Relaxed crystal structures

Y2O2(O2) (C2/m), relaxed in PBEsol:
{"group": "C2/m", "cell": {"a": 6.705, "b": 3.717, "c": 6.121, "beta": 96.43}, "sites": [["Y", "4i", 0.185, 0, 0.2292], ["O", "4i", 0.1475, 0, 0.8539], ["O", "4i", 0.4094, 0, 0.5571]]}
